Relaxed structures: I4/mmm MoSi2(001) on R-3m SrZrN2(10-14)

9 cells of MoSi2(001) on 4 of SrZrN2(10-14), with [010] along [4-40-1]; the film is strained by +4.3% and −0.7% in the plane and −0.1% along its normal. The learned potential PET-MAD placed the film on the substrate, for up to three pairs of terminations. DFT then relaxed up to 6 Å on each side of the interface, with the rest of the substrate held and the rest of the film rigid, and the same atoms of each slab alone.

The interface (27 Mo, 80 N, 54 Si, 40 Sr and 40 Zr atoms), relaxed in r2SCAN+rVV10:
241
Lattice="6.7395 7.0762 0 -6.7395 7.0762 0 0 0 50.4" pbc="T T F"
Sr -5.055 6.736 7.676
Sr -1.685 6.736 7.676
Sr 1.685 6.736 7.676
Sr 5.054 6.736 7.676
N -0.007 1.75 7.898
N -3.377 8.827 7.898
N -0.008 8.826 7.898
N 3.362 8.826 7.898
Zr -1.683 3.191 8.107
Zr 1.686 3.191 8.107
N -3.376 4.767 8.116
N -0.006 4.767 8.116
N 3.364 4.767 8.116
Zr -1.683 10.267 8.107
Zr 1.686 10.267 8.107
N -0.006 11.843 8.116
N -1.687 3.311 10.187
N 1.683 3.311 10.187
N -1.687 10.387 10.187
N 1.683 10.387 10.187
Sr 0.001 1.275 10.348
Zr -3.371 4.92 10.309
Zr -0.001 4.92 10.309
Zr 3.369 4.92 10.309
Sr -3.368 8.351 10.348
Sr 0.001 8.351 10.348
Sr 3.371 8.351 10.348
Zr -0.001 11.996 10.309
N -5.056 6.377 10.472
N -1.687 6.377 10.472
N 1.683 6.377 10.472
N 5.053 6.377 10.472
N -3.37 4.934 12.602
N 0 4.934 12.602
N 3.37 4.934 12.602
N 0 12.01 12.602
Sr -1.685 2.919 12.764
Sr 1.685 2.919 12.764
Zr -5.055 6.457 12.764
Zr -1.685 6.457 12.764
Zr 1.685 6.458 12.764
Zr 5.055 6.457 12.764
Sr -1.685 9.995 12.764
Sr 1.685 9.995 12.764
N 0 0.905 12.925
N -3.37 7.981 12.925
N 0 7.981 12.925
N 3.37 7.981 12.925
N -5.055 6.538 15.04
N -1.685 6.538 15.04
N 1.685 6.538 15.04
N 5.055 6.538 15.04
Zr 0 0.986 15.201
Sr -3.37 4.524 15.201
Sr 0 4.524 15.201
Sr 3.37 4.524 15.201
Zr -3.37 8.062 15.201
Zr 0 8.062 15.201
Zr 3.37 8.062 15.201
Sr 0 11.6 15.201
N -1.685 2.51 15.362
N 1.685 2.51 15.362
N -1.685 9.586 15.362
N 1.685 9.586 15.362
N 0 1.067 17.477
N -3.37 8.143 17.477
N 0 8.143 17.477
N 3.37 8.143 17.477
Zr -1.685 2.591 17.639
Zr 1.685 2.591 17.639
Sr -5.055 6.129 17.639
Sr -1.685 6.129 17.639
Sr 1.685 6.129 17.639
Sr 5.055 6.129 17.639
Zr -1.685 9.667 17.639
Zr 1.685 9.667 17.639
N -3.37 4.115 17.8
N 0 4.115 17.8
N 3.37 4.115 17.8
N 0 11.191 17.8
N -1.685 2.671 19.915
N 1.685 2.671 19.915
N -1.685 9.748 19.915
N 1.685 9.748 19.915
Sr 0 0.657 20.076
Zr -3.37 4.195 20.076
Zr 0 4.195 20.076
Zr 3.37 4.195 20.076
Sr -3.37 7.734 20.076
Sr 0 7.734 20.076
Sr 3.37 7.734 20.076
Zr 0 11.272 20.076
N -5.055 5.719 20.237
N -1.685 5.719 20.237
N 1.685 5.719 20.237
N 5.055 5.719 20.237
N -3.37 4.276 22.352
N 0 4.276 22.352
N 3.37 4.276 22.352
N 0 11.352 22.352
Sr -1.685 2.262 22.513
Sr 1.685 2.262 22.513
Zr -5.055 5.8 22.513
Zr -1.685 5.8 22.513
Zr 1.685 5.8 22.513
Zr 5.055 5.8 22.513
Sr -1.685 9.338 22.513
Sr 1.685 9.338 22.513
N 0 0.248 22.675
N -3.37 7.324 22.675
N 0 7.324 22.675
N 3.37 7.324 22.675
N -5.055 5.881 24.79
N -1.685 5.881 24.79
N 1.685 5.881 24.79
N 5.055 5.881 24.79
Zr 0 0.329 24.951
Sr -3.37 3.867 24.951
Sr 0 3.867 24.951
Sr 3.37 3.867 24.951
Zr -3.37 7.405 24.951
Zr 0 7.405 24.951
Zr 3.37 7.405 24.951
Sr 0 10.943 24.951
N -1.685 1.853 25.112
N 1.685 1.853 25.112
N -1.685 8.929 25.112
N 1.685 8.929 25.112
N 0.012 0.412 27.23
N -0.011 7.489 27.23
N 3.37 7.505 27.19
Zr 1.687 1.897 27.347
N -3.37 7.476 27.261
Zr -1.685 8.973 27.347
Zr -1.685 1.852 27.404
Sr 1.699 5.543 27.375
Sr 5.042 5.543 27.375
Zr 1.686 8.928 27.405
Sr -5.063 5.502 27.484
Sr -1.676 5.503 27.484
N -3.369 10.548 27.481
N 0.005 3.482 27.559
N -0.004 10.557 27.56
N 3.37 10.552 27.625
N 1.686 2.054 29.54
N -1.684 9.129 29.541
N -1.69 1.998 29.557
Zr 0.143 3.504 29.649
Zr 3.37 3.629 29.622
N 1.694 9.074 29.558
Zr 3.37 10.357 29.721
Zr -0.142 10.58 29.651
N 1.667 4.98 29.758
N -1.664 12.056 29.758
Sr -3.369 7.345 29.931
Sr -0.018 0.115 30.123
Sr 0.021 7.19 30.124
N -1.683 4.999 30.174
N 1.688 12.074 30.176
Sr 3.372 6.994 30.328
Si -4.784 5.126 31.873
Si -1.948 5.126 31.871
Si 3.378 4.171 32.634
Si 1.09 1.883 32.747
Si -1.077 8.961 32.745
Si 3.376 9.011 32.726
Si 5.582 6.348 32.782
Si 1.169 6.35 32.782
Si -3.364 6.782 32.774
Mo -3.363 4.191 33.829
Mo -1.116 6.533 33.85
Mo -1.131 1.706 33.947
Mo -5.611 6.532 33.851
Mo 3.376 6.463 33.931
Mo 1.144 8.782 33.948
Mo -3.363 8.924 33.914
Mo 1.156 4.104 33.961
Mo -1.141 11.18 33.961
Si -1.122 4.1 35.063
Si 1.136 11.176 35.064
Si 1.125 1.767 35.201
Si 3.377 4.168 35.189
Si -3.363 6.503 35.189
Si 1.126 6.527 35.201
Si 5.627 6.526 35.201
Si -1.111 8.842 35.201
Si 3.377 8.89 35.173
Si -1.123 1.789 36.473
Si -3.363 4.137 36.473
Si 1.116 4.135 36.482
Si -5.611 6.458 36.478
Si -1.115 6.458 36.477
Si 3.377 6.476 36.495
Si -3.363 8.861 36.494
Si 1.137 8.865 36.473
Si -1.102 11.211 36.482
Mo 1.13 1.772 37.774
Mo -1.116 4.131 37.774
Mo 3.377 4.131 37.774
Mo -3.363 6.489 37.774
Mo 1.13 6.489 37.774
Mo 5.623 6.489 37.774
Mo -1.116 8.848 37.774
Mo 3.377 8.848 37.774
Mo 1.13 11.207 37.774
Si -1.115 1.773 39.044
Si -3.362 4.131 39.044
Si 1.131 4.131 39.044
Si -5.608 6.49 39.044
Si -1.115 6.49 39.044
Si 3.378 6.49 39.044
Si -3.362 8.849 39.044
Si 1.131 8.849 39.044
Si -1.115 11.207 39.044
Si 1.136 1.774 40.333
Si -1.111 4.132 40.333
Si 3.382 4.132 40.333
Si -3.357 6.491 40.333
Si 1.136 6.491 40.333
Si 5.629 6.491 40.333
Si -1.111 8.85 40.333
Si 3.382 8.85 40.333
Si 1.136 11.209 40.333
Mo -1.112 1.772 41.595
Mo -3.359 4.131 41.595
Mo 1.134 4.131 41.595
Mo -5.605 6.49 41.595
Mo -1.112 6.49 41.595
Mo 3.381 6.49 41.595
Mo -3.359 8.849 41.595
Mo 1.134 8.849 41.595
Mo -1.112 11.207 41.595
Si 1.137 1.772 42.81
Si -1.11 4.131 42.81
Si 3.383 4.131 42.81
Si -3.356 6.49 42.81
Si 1.137 6.49 42.81
Si 5.63 6.49 42.81
Si -1.11 8.849 42.81
Si 3.383 8.849 42.81
Si 1.137 11.207 42.81

The strained slab of I4/mmm MoSi2(001) alone (27 Mo and 54 Si atoms), relaxed in r2SCAN+rVV10:
81
Lattice="6.7395 7.0762 0 -6.7395 7.0762 0 0 0 24" pbc="T T F"
Si 1.132 1.746 6.973
Si -1.114 4.104 6.973
Si 3.379 4.104 6.973
Si -3.361 6.463 6.973
Si 1.132 6.463 6.973
Si 5.625 6.463 6.973
Si -1.114 8.822 6.973
Si 3.379 8.822 6.973
Si 1.132 11.181 6.973
Mo -1.114 1.746 8.139
Mo -3.361 4.104 8.139
Mo 1.132 4.104 8.139
Mo -5.607 6.463 8.139
Mo -1.114 6.463 8.139
Mo 3.379 6.463 8.139
Mo -3.361 8.822 8.139
Mo 1.132 8.822 8.139
Mo -1.114 11.181 8.139
Si 1.132 1.746 9.428
Si -1.114 4.104 9.428
Si 3.379 4.105 9.428
Si -3.361 6.463 9.428
Si 1.132 6.463 9.428
Si 5.625 6.463 9.428
Si -1.114 8.822 9.428
Si 3.379 8.822 9.428
Si 1.132 11.181 9.428
Si -1.114 1.746 10.71
Si -3.36 4.105 10.71
Si 1.133 4.105 10.71
Si -5.607 6.463 10.71
Si -1.114 6.463 10.71
Si 3.379 6.463 10.71
Si -3.36 8.822 10.71
Si 1.133 8.822 10.71
Si -1.114 11.181 10.71
Mo 1.133 1.746 12.004
Mo -1.113 4.105 12.004
Mo 3.38 4.105 12.004
Mo -3.36 6.463 12.004
Mo 1.133 6.463 12.004
Mo 5.626 6.463 12.004
Mo -1.113 8.822 12.004
Mo 3.379 8.822 12.004
Mo 1.133 11.181 12.004
Si -1.113 1.746 13.274
Si -3.359 4.105 13.274
Si 1.134 4.105 13.274
Si -5.606 6.464 13.274
Si -1.113 6.464 13.274
Si 3.38 6.464 13.274
Si -3.359 8.823 13.274
Si 1.134 8.823 13.274
Si -1.113 11.181 13.274
Si 1.139 1.748 14.563
Si -1.108 4.106 14.563
Si 3.385 4.106 14.563
Si -3.355 6.465 14.563
Si 1.138 6.465 14.563
Si 5.631 6.465 14.563
Si -1.108 8.824 14.563
Si 3.385 8.824 14.563
Si 1.139 11.183 14.563
Mo -1.109 1.746 15.825
Mo -3.356 4.105 15.825
Mo 1.137 4.105 15.825
Mo -5.603 6.464 15.825
Mo -1.109 6.464 15.825
Mo 3.383 6.464 15.825
Mo -3.356 8.823 15.825
Mo 1.137 8.823 15.825
Mo -1.109 11.181 15.825
Si 1.14 1.747 17.04
Si -1.107 4.105 17.04
Si 3.386 4.105 17.04
Si -3.353 6.464 17.04
Si 1.139 6.464 17.04
Si 5.633 6.464 17.04
Si -1.107 8.823 17.04
Si 3.386 8.823 17.04
Si 1.14 11.181 17.04
